Relaxed structures: Fm-3m CaF2(111) on P212121 BeO2H2(001)

5 cells of CaF2(111) on 3 of BeO2H2(001), with [1-21] along [110]; the film is strained by −0.1% and −4.8% in the plane and +2.7% along its normal. The learned potential PET-MAD placed the film on the substrate, for up to three pairs of terminations. DFT then relaxed up to 6 Å on each side of the interface, with the rest of the substrate held and the rest of the film rigid, and the same atoms of each slab alone.

The interface (30 Be, 30 Ca, 60 F, 60 H and 60 O atoms), relaxed in r2SCAN+rVV10:
240
Lattice="4.4319 4.5644 0 -8.8638 4.5644 0 0 0 50.4" pbc="T T F"
H -0.778 2.675 7.163
H -5.21 7.24 7.163
H -0.778 7.24 7.163
O -0.562 1.785 7.45
O -4.994 6.35 7.45
O -0.562 6.35 7.45
Be -1.663 1.133 8.248
Be -6.095 5.698 8.248
Be -1.663 5.698 8.248
H -3.701 1.938 8.287
H 0.731 1.938 8.287
H -3.701 6.503 8.287
O -5.893 4.243 8.721
O -1.461 4.243 8.721
O 2.971 4.243 8.721
O -2.865 1.91 8.857
O 1.567 1.91 8.857
H -4.958 4.068 8.93
H -0.526 4.068 8.93
H 3.906 4.068 8.93
O -2.865 6.474 8.857
Be -2.363 3.239 9.635
Be 2.069 3.239 9.635
Be -2.363 7.803 9.635
H -7.879 5.046 10.025
H -3.447 5.046 10.025
H 0.985 5.046 10.025
O -3.608 4.101 10.189
O 0.824 4.101 10.189
O -3.608 8.665 10.189
O -1.399 2.744 10.86
O -5.831 7.308 10.86
O -1.399 7.308 10.86
H -1.199 1.801 11.008
H -5.631 6.365 11.008
H -1.199 6.365 11.008
Be -4.592 3.645 11.407
Be -0.16 3.645 11.407
Be -4.592 8.21 11.407
H -2.8 2.614 12.014
H 1.632 2.614 12.014
H -2.8 7.178 12.014
O -0.74 0.413 12.121
O -5.171 4.977 12.121
O -0.74 4.977 12.121
O -3.692 2.695 12.412
O 0.74 2.695 12.412
O -3.692 7.259 12.412
H -6.064 4.896 12.519
H -1.632 4.896 12.519
H 2.8 4.896 12.519
Be 0.158 1.366 13.125
Be -4.274 5.93 13.125
Be 0.158 5.93 13.125
H -7.672 4.073 13.517
H -3.24 4.073 13.517
H 1.192 4.073 13.517
O -7.468 5.019 13.668
O -3.037 5.019 13.668
O 1.395 5.019 13.668
O -0.821 1.827 14.344
O -5.253 6.392 14.344
O -0.821 6.392 14.344
H -1.024 2.773 14.495
H -5.456 7.338 14.495
H -1.024 7.338 14.495
Be -6.489 5.481 14.887
Be -2.058 5.481 14.887
Be 2.374 5.481 14.887
H 0.584 1.95 15.492
H -3.848 6.515 15.492
H 0.584 6.515 15.492
O -5.908 4.152 15.6
O -1.476 4.152 15.6
O 2.955 4.152 15.6
O -2.955 1.87 15.891
O 1.476 1.87 15.891
O -2.955 6.434 15.891
H -5.016 4.232 15.998
H -0.584 4.232 15.998
H 3.848 4.232 15.998
Be -2.374 3.199 16.603
Be 2.058 3.199 16.603
Be -2.374 7.763 16.603
H -7.84 5.056 16.996
H -3.408 5.056 16.996
H 1.024 5.056 16.996
O -3.611 4.11 17.147
O 0.821 4.11 17.147
O -3.611 8.674 17.147
O -1.395 2.737 17.823
O -5.827 7.301 17.823
O -1.395 7.301 17.823
H -1.192 1.791 17.974
H -5.624 6.355 17.974
H -1.192 6.355 17.974
Be -4.59 3.648 18.366
Be -0.158 3.648 18.366
Be -4.59 8.212 18.366
H -2.8 2.614 18.971
H 1.632 2.614 18.971
H -2.8 7.178 18.971
O -0.74 0.413 19.078
O -5.171 4.977 19.078
O -0.74 4.977 19.078
O -3.692 2.695 19.37
O 0.74 2.695 19.37
O -3.692 7.259 19.37
H -6.064 4.896 19.477
H -1.632 4.896 19.477
H 2.8 4.896 19.477
Be 0.166 1.356 20.051
Be -4.268 5.935 20.112
Be 0.148 5.936 20.088
H 1.185 4.075 20.422
H -7.664 4.08 20.466
H -3.23 4.119 20.614
O -7.46 5.027 20.589
O 1.396 5.017 20.575
O -3.03 5.061 20.745
O -0.813 1.812 21.271
O -5.25 6.396 21.304
H -1.038 2.748 21.401
O -0.813 6.39 21.363
H -5.433 7.342 21.478
H -1.029 7.331 21.494
Be 2.384 5.434 21.784
Be -6.496 5.519 21.811
Be -2.053 5.518 21.998
H 0.548 2.022 22.28
H 0.622 6.473 22.416
O 2.924 4.107 22.504
O -6.031 4.212 22.61
O 1.418 1.953 22.73
O -1.461 4.149 22.691
H -3.844 6.476 22.673
O -2.902 1.812 22.774
H -5.142 4.152 23.041
H 3.787 4.253 22.997
O -2.944 6.525 23.045
H -0.595 4.224 23.146
Be -2.425 3.138 23.501
Be 1.957 3.245 23.477
Be -2.641 8.043 23.607
H -8.052 5.305 23.656
H 1.011 5.091 23.855
O -3.725 3.837 23.972
O -8.357 4.427 23.989
H -3.58 4.783 24.09
O 0.867 4.17 24.151
F -6.074 7.281 24.783
F -1.632 2.549 24.922
F -6.386 3.536 25.037
F -0.609 5.932 25.648
Ca 3.508 4.732 25.817
F -4.112 5.201 26.004
Ca -3.657 2.993 26.222
Ca -0.054 3.869 26.212
Ca -6.173 5.564 26.279
Ca -2.537 6.532 26.521
F 0.563 1.68 26.629
F 1.646 5.308 26.931
F -4.568 7.558 27.032
F -2.011 4.32 27.193
F -5.635 3.586 27.369
F 0.11 3.751 28.607
F -6.222 5.814 28.568
F -3.513 2.82 28.685
F 3.613 4.817 28.733
F -2.641 6.495 28.784
Ca 0.637 1.714 29.55
Ca -2.028 4.38 29.52
Ca 1.549 5.332 29.458
Ca -4.693 7.252 29.463
Ca -5.548 3.489 29.584
F -7.595 4.176 30.329
F -4.123 5.06 30.325
F -0.53 5.917 30.335
F -1.424 2.336 30.359
F 2.125 3.251 30.358
F 0.637 1.654 31.898
F -5.567 3.48 31.898
F -2.022 4.393 31.898
F 1.524 5.306 31.898
F -4.681 7.132 31.898
Ca -1.427 2.285 32.723
Ca 2.118 3.197 32.723
Ca -7.632 4.11 32.723
Ca -4.086 5.023 32.723
Ca -0.541 5.936 32.723
F -3.492 2.914 33.548
F 0.054 3.827 33.548
F 3.599 4.74 33.548
F -6.151 5.653 33.548
F -2.605 6.566 33.548
F -1.431 2.263 35.114
F 2.115 3.176 35.114
F -7.636 4.089 35.114
F -4.09 5.002 35.114
F -0.545 5.915 35.114
Ca -3.495 2.893 35.94
Ca 0.05 3.806 35.94
Ca 3.596 4.719 35.94
Ca -6.154 5.632 35.94
Ca -2.609 6.545 35.94
F 0.645 1.697 36.765
F -5.56 3.523 36.765
F -2.014 4.435 36.765
F 1.531 5.348 36.765
F -4.674 7.174 36.765
F -3.504 2.853 38.328
F 0.041 3.766 38.328
F 3.587 4.679 38.328
F -6.163 5.592 38.328
F -2.618 6.505 38.328
Ca 0.633 1.653 39.161
Ca -5.571 3.479 39.161
Ca -2.026 4.392 39.161
Ca 1.52 5.305 39.161
Ca -4.685 7.131 39.161
F -1.429 2.277 39.986
F 2.116 3.19 39.986
F -7.634 4.103 39.986
F -4.088 5.016 39.986
F -0.543 5.929 39.986
F 0.633 1.608 41.526
F -5.571 3.434 41.526
F -2.026 4.347 41.526
F 1.52 5.26 41.526
F -4.685 7.085 41.526
Ca -1.432 2.233 42.36
Ca 2.114 3.146 42.36
Ca -7.636 4.059 42.36
Ca -4.091 4.972 42.36
Ca -0.545 5.885 42.36
F -3.497 2.846 43.221
F 0.049 3.759 43.221
F 3.594 4.671 43.221
F -6.156 5.584 43.221
F -2.61 6.497 43.221

The strained slab of Fm-3m CaF2(111) alone (30 Ca and 60 F atoms), relaxed in r2SCAN+rVV10:
90
Lattice="4.4319 4.5644 0 -8.8638 4.5644 0 0 0 32" pbc="T T F"
F -1.38 2.354 7.137
F 2.166 3.267 7.136
F -7.584 4.18 7.136
F -4.039 5.093 7.137
F -0.493 6.005 7.137
Ca -3.445 2.965 7.984
Ca 0.1 3.877 7.984
Ca 3.646 4.79 7.984
Ca -6.105 5.703 7.983
Ca -2.559 6.616 7.984
F 0.694 1.766 8.813
F -5.51 3.591 8.813
F -1.965 4.504 8.814
F 1.581 5.417 8.814
F -4.624 7.243 8.813
F -3.453 2.923 10.354
F 0.092 3.836 10.354
F 3.638 4.749 10.354
F -6.112 5.662 10.354
F -2.567 6.575 10.354
Ca 0.686 1.722 11.183
Ca -5.519 3.548 11.183
Ca -1.973 4.46 11.183
Ca 1.572 5.373 11.183
Ca -4.632 7.199 11.183
F -1.379 2.346 12.008
F 2.166 3.259 12.009
F -7.584 4.172 12.008
F -4.038 5.085 12.009
F -0.493 5.998 12.008
F 0.676 1.678 13.567
F -5.528 3.504 13.567
F -1.983 4.416 13.567
F 1.563 5.329 13.567
F -4.642 7.155 13.567
Ca -1.388 2.308 14.393
Ca 2.157 3.221 14.393
Ca -7.593 4.134 14.393
Ca -4.047 5.047 14.393
Ca -0.502 5.959 14.393
F -3.453 2.937 15.218
F 0.093 3.85 15.218
F 3.638 4.763 15.218
F -6.112 5.676 15.218
F -2.566 6.589 15.218
F -1.392 2.286 16.784
F 2.154 3.199 16.784
F -7.596 4.112 16.784
F -4.051 5.025 16.784
F -0.505 5.938 16.784
Ca -3.456 2.917 17.609
Ca 0.089 3.829 17.609
Ca 3.635 4.742 17.609
Ca -6.115 5.655 17.609
Ca -2.57 6.568 17.609
F 0.684 1.72 18.434
F -5.521 3.546 18.434
F -1.976 4.459 18.434
F 1.57 5.372 18.434
F -4.635 7.197 18.434
F -3.465 2.877 19.997
F 0.08 3.789 19.997
F 3.626 4.702 19.997
F -6.124 5.615 19.997
F -2.579 6.528 19.997
Ca 0.672 1.677 20.831
Ca -5.532 3.502 20.831
Ca -1.987 4.415 20.831
Ca 1.559 5.328 20.831
Ca -4.646 7.154 20.831
F -1.39 2.3 21.655
F 2.155 3.213 21.655
F -7.595 4.126 21.655
F -4.049 5.039 21.655
F -0.504 5.952 21.655
F 0.672 1.632 23.195
F -5.532 3.457 23.195
F -1.987 4.37 23.195
F 1.559 5.283 23.195
F -4.646 7.109 23.195
Ca -1.393 2.257 24.03
Ca 2.153 3.169 24.03
Ca -7.597 4.082 24.03
Ca -4.052 4.995 24.03
Ca -0.506 5.908 24.03
F -3.458 2.869 24.89
F 0.088 3.782 24.89
F 3.633 4.695 24.89
F -6.117 5.608 24.89
F -2.571 6.521 24.89

The interface (30 Be, 30 Ca, 60 F, 60 H and 60 O atoms), relaxed in r2SCAN+rVV10:
240
Lattice="4.4319 4.5644 0 -8.8638 4.5644 0 0 0 50.4" pbc="T T F"
H -3.756 1.941 6.869
H 0.676 1.941 6.869
H -3.756 6.505 6.869
O -2.976 1.761 7.396
O 1.456 1.761 7.396
O -2.976 6.325 7.396
H -7.759 4.983 8.184
H -3.327 4.983 8.184
H 1.105 4.983 8.184
Be -2.541 2.905 8.272
Be 1.891 2.905 8.272
Be -2.541 7.47 8.272
O -7.876 4.099 8.632
O -3.444 4.099 8.632
O 0.988 4.099 8.632
O -1.291 2.715 9.181
O -5.723 7.279 9.181
O -1.291 7.279 9.181
H -1.019 1.787 9.306
H -5.451 6.351 9.306
H -1.019 6.351 9.306
Be -4.52 3.678 9.742
Be -0.088 3.678 9.742
Be -4.52 8.243 9.742
O -0.699 0.407 10.481
H -2.765 2.579 10.518
H 1.667 2.579 10.518
O -5.131 4.972 10.481
O -0.699 4.972 10.481
H -2.765 7.143 10.518
O -3.683 2.691 10.808
O 0.749 2.691 10.808
H -6.043 4.883 10.81
H -1.611 4.883 10.81
H 2.821 4.883 10.81
O -3.683 7.255 10.808
Be 0.156 1.354 11.512
Be -4.276 5.918 11.512
Be 0.156 5.918 11.512
H -7.672 4.073 11.903
H -3.24 4.073 11.903
H 1.192 4.073 11.903
O -7.468 5.019 12.055
O -3.037 5.019 12.055
O 1.395 5.019 12.055
O -0.821 1.827 12.73
O -5.253 6.392 12.73
O -0.821 6.392 12.73
H -1.024 2.773 12.882
H -5.456 7.338 12.882
H -1.024 7.338 12.882
Be -6.489 5.481 13.274
Be -2.058 5.481 13.274
Be 2.374 5.481 13.274
H 0.584 1.95 13.879
H -3.848 6.515 13.879
H 0.584 6.515 13.879
O -5.908 4.152 13.986
O -1.476 4.152 13.986
O 2.955 4.152 13.986
O -2.955 1.87 14.277
O 1.476 1.87 14.277
O -2.955 6.434 14.277
H -5.016 4.232 14.385
H -0.584 4.232 14.385
H 3.848 4.232 14.385
Be -2.374 3.199 14.99
Be 2.058 3.199 14.99
Be -2.374 7.763 14.99
H -7.84 5.056 15.382
H -3.408 5.056 15.382
H 1.024 5.056 15.382
O -3.611 4.11 15.533
O 0.821 4.11 15.533
O -3.611 8.674 15.533
O -1.395 2.737 16.209
O -5.827 7.301 16.209
O -1.395 7.301 16.209
H -1.192 1.791 16.36
H -5.624 6.355 16.36
H -1.192 6.355 16.36
Be -4.59 3.648 16.753
Be -0.158 3.648 16.753
Be -4.59 8.212 16.753
H -2.8 2.614 17.358
H 1.632 2.614 17.358
H -2.8 7.178 17.358
O -0.74 0.413 17.465
O -5.171 4.977 17.465
O -0.74 4.977 17.465
O -3.692 2.695 17.756
O 0.74 2.695 17.756
O -3.692 7.259 17.756
H -6.064 4.896 17.863
H -1.632 4.896 17.863
H 2.8 4.896 17.863
Be 0.158 1.366 18.468
Be -4.274 5.93 18.468
Be 0.158 5.93 18.468
H -7.672 4.073 18.861
H -3.24 4.073 18.861
H 1.192 4.073 18.861
O -7.468 5.019 19.012
O -3.037 5.019 19.012
O 1.395 5.019 19.012
O -0.821 1.827 19.688
O -5.253 6.392 19.688
O -0.821 6.392 19.688
H -1.05 2.764 19.8
H -5.449 7.34 19.81
H -0.994 7.337 19.865
Be -6.468 5.455 20.224
Be 2.383 5.493 20.23
Be -2.102 5.518 20.254
H -3.807 1.963 20.926
H 0.64 1.958 20.867
O 3.038 4.15 20.859
H -3.888 6.543 20.902
O -5.891 4.134 20.97
O -1.587 4.21 21.049
O 1.526 1.808 21.243
H -0.635 4.228 21.24
H 3.923 4.273 21.232
O -2.976 6.479 21.238
O -2.91 1.886 21.305
H -5.03 4.278 21.397
Be 2.203 3.134 21.876
Be -2.358 7.734 22.018
Be -2.378 3.207 22.126
H 1.186 4.998 22.208
O 0.949 4.048 22.273
H -7.818 5.073 22.36
O -7.907 4.16 22.703
H -3.403 5.029 22.694
O -3.613 4.094 22.858
O -5.631 7.294 23.01
O -1.208 2.782 23.153
H -0.945 6.396 23.245
O -1.394 7.256 23.204
Be -0.097 3.815 23.374
H -5.69 6.394 23.422
H -1.126 1.883 23.569
Be -4.659 8.312 23.722
Be -4.897 3.818 23.876
H -6.698 4.868 23.972
H 2.504 4.916 24.332
O -0.117 5.006 24.287
O 3.461 5.024 24.294
O -5.813 5.092 24.303
H -0.98 5.105 24.716
F -4.063 7.598 25.136
F -4.595 3.274 25.327
F 0.994 2.546 25.619
F -2.502 1.581 26.098
F -1.789 5.136 26.077
Ca -5.812 6.424 26.285
Ca -0.419 1.012 26.526
Ca -2.197 7.235 26.529
Ca 0.473 4.596 26.608
Ca -3.055 3.551 26.851
F -7.175 4.789 27.135
F 2.674 3.86 27.293
F -3.921 5.719 27.323
F -0.924 3.034 27.533
F -0.234 6.67 27.592
F -0.385 0.9 28.942
F -2.315 7.331 28.915
F 0.522 4.584 29.005
F -5.824 6.388 28.968
F -3.085 3.686 29.088
Ca -0.987 3.042 29.844
Ca 2.545 3.938 29.769
Ca -7.241 4.862 29.799
Ca -3.749 5.799 29.785
Ca -0.159 6.681 29.853
F -2.482 1.502 30.632
F -5.201 4.229 30.626
F -1.638 5.175 30.631
F -4.291 7.887 30.642
F 1.045 2.41 30.65
F -1.027 3.083 32.191
F 2.519 3.996 32.191
F -7.231 4.908 32.191
F -3.686 5.821 32.191
F -0.14 6.734 32.191
Ca -2.508 1.54 33.017
Ca 1.038 2.452 33.017
Ca -5.167 4.278 33.017
Ca -1.621 5.191 33.017
Ca -4.28 7.93 33.017
F -0.443 0.91 33.842
F -3.102 3.649 33.842
F 0.443 4.562 33.842
F -5.761 6.387 33.842
F -2.216 7.3 33.842
F -2.504 1.561 35.408
F 1.042 2.474 35.408
F -5.163 4.3 35.408
F -1.618 5.213 35.408
F -4.277 7.951 35.408
Ca -0.439 0.931 36.233
Ca -3.098 3.67 36.233
Ca 0.447 4.582 36.233
Ca -5.758 6.408 36.233
Ca -2.212 7.321 36.233
F -1.034 3.04 37.058
F 2.512 3.953 37.058
F -7.239 4.866 37.058
F -3.693 5.779 37.058
F -0.147 6.692 37.058
F -0.43 0.971 38.621
F -3.09 3.71 38.621
F 0.456 4.622 38.621
F -5.749 6.448 38.621
F -2.203 7.361 38.621
Ca -1.023 3.084 39.455
Ca 2.523 3.997 39.455
Ca -7.227 4.91 39.455
Ca -3.682 5.822 39.455
Ca -0.136 6.735 39.455
F -2.506 1.547 40.279
F 1.04 2.46 40.279
F -5.165 4.286 40.279
F -1.619 5.199 40.279
F -4.278 7.937 40.279
F -1.023 3.129 41.82
F 2.523 4.042 41.82
F -7.227 4.955 41.82
F -3.682 5.867 41.82
F -0.136 6.78 41.82
Ca -2.503 1.591 42.654
Ca 1.042 2.504 42.654
Ca -5.162 4.33 42.654
Ca -1.617 5.242 42.654
Ca -4.276 7.981 42.654
F -0.438 0.979 43.514
F -3.097 3.717 43.514
F 0.448 4.63 43.514
F -5.756 6.456 43.514
F -2.211 7.369 43.514
